Relaxed point defects in BaAl2 (P6/mmm)

Each is one defect in a periodic cell, named by the atoms that it adds and removes. Nearby atoms may have rearranged, and its site needn't be the most stable one. Unless it was free, the lattice is the bulk crystal's, which may come from another functional.

One interstitial H atom (Al6Ba3H, net moment 0.8 μB), relaxed in r2SCAN with the lattice free:
10
Lattice="0 0.0001 5.1234 6.9002 3.9838 0 -6.9002 3.9838 0" pbc="T T T"
Ba 0.001 0.003 0.056
Ba 2.241 3.883 0.056
Ba -2.418 3.986 0.056
H 2.241 1.296 0.735
Al 2.241 1.296 2.468
Al -0.059 5.28 2.648
Al 4.541 5.28 2.648
Al -0.111 2.654 2.661
Al 4.594 2.654 2.661
Al 2.241 6.547 2.661
